Relaxed point defects in ZnBe2Te3 (Cc)

Each is one defect in a periodic cell, named by the atoms that it adds and removes. Nearby atoms may have rearranged, and its site needn't be the most stable one. Unless it was free, the lattice is the bulk crystal's, which may come from another functional.

One Te vacancy (Be20Te29Zn10), relaxed in HSE06:
59
Lattice="9.4211 0 -6.6861 0 12.3208 0 8.3168 -6.1604 6.6973" pbc="T T T"
Zn 9.273 0.829 -5.882
Te 9.337 5.167 -4.252
Te 9.498 9.16 -4.228
Te 5.926 7.309 -4.088
Zn 8.582 -0.529 -3.792
Be 4.755 9.324 -3.356
Be 8.046 3.436 -3.251
Zn 11.806 5.095 -3.295
Be 8.247 7.242 -3.345
Be 11.787 9.255 -3.325
Be 12.158 0.959 -3.226
Te 8.375 -1.094 -0.978
Te 11.892 -2.965 -0.867
Te 4.593 0.993 -0.895
Te 11.65 0.999 -0.886
Te 8.335 3.195 -0.887
Te 15.452 3.208 -0.875
Te 8.135 7.175 -0.903
Te 4.804 9.369 -0.892
Te 15.338 7.16 -0.837
Te 15.415 -1.16 -0.727
Te 1.148 3.034 -0.716
Te 4.743 4.981 -0.723
Te 11.872 5.017 -0.701
Te 1.184 11.181 -0.667
Be 7.139 9.259 -0.088
Be 14.216 -3.164 -0.023
Be 10.593 -1.06 -0.006
Be 3.521 -1.039 -0.039
Zn 7.091 0.988 -0.032
Zn 14.188 1.067 -0.01
Be 3.498 2.992 -0.011
Be 10.655 3.056 0.014
Be 7.063 5.143 -0.005
Be 14.201 5.165 0.014
Zn 3.539 7.22 0.012
Zn 10.609 7.225 0.031
Be 0.047 9.151 0.006
Te 7.206 -3.199 2.423
Te 3.447 -1.053 2.441
Te 6.987 5.141 2.449
Te 14.252 -3.225 2.46
Te 10.491 -1.06 2.479
Te 3.63 2.931 2.468
Te 10.74 2.959 2.483
Te 14.164 5.172 2.461
Te 7.176 1.147 2.592
Te 3.631 7.298 2.639
Te 10.694 7.298 2.647
Zn 5.962 -1.074 3.344
Be 9.499 1.006 3.348
Be 13.028 -5.186 3.352
Zn 12.971 -1.048 3.356
Be 5.967 3.12 3.358
Zn 9.454 5.096 3.417
Be 5.969 7.19 3.359
Be 9.457 -3.086 3.463
Te 9.382 0.962 5.793
Be 8.332 -1.083 6.671
